Relaxed structures: Fm-3m LaS(100) on Fm-3m LaSe(100)

1 cell of LaS(100) on 1 of LaSe(100), with [01-1] along [011]; the film is strained by +3.7% and +3.7% in the plane and −1.3% along its normal. The learned potential PET-MAD placed the film on the substrate, for up to three pairs of terminations. DFT then relaxed up to 6 Å on each side of the interface, with the rest of the substrate held and the rest of the film rigid, and the same atoms of each slab alone.

The interface (8 La, 4 S and 4 Se atoms), relaxed in r2SCAN+rVV10:
16
Lattice="4.3016 0 0 0 4.3016 0 0 0 34.56" pbc="T T F"
Se 4.301 0.008 6.782
La 2.149 2.159 7.075
La 4.301 0.003 9.932
Se 2.15 2.154 9.976
Se 4.3 0 13.002
La 2.149 2.151 12.954
Se 2.149 2.149 15.977
La 4.3 4.3 16.079
La 2.15 2.148 18.999
S 4.301 4.299 18.993
S 2.151 2.148 21.89
La 0 4.299 21.902
La 2.152 2.148 24.799
S 4.299 4.297 24.788
La 4.299 4.298 27.547
S 2.15 2.146 27.784

The strained slab of Fm-3m LaS(100) alone (4 La and 4 S atoms), relaxed in r2SCAN+rVV10:
8
Lattice="4.3016 0 0 0 4.3016 0 0 0 22.4" pbc="T T F"
S 4.3 4.3 6.765
La 2.148 2.15 7.001
S 2.149 2.148 9.759
La 4.301 4.3 9.755
La 2.153 2.147 12.65
S 4.301 4.296 12.639
La 4.3 4.297 15.398
S 2.151 2.145 15.635
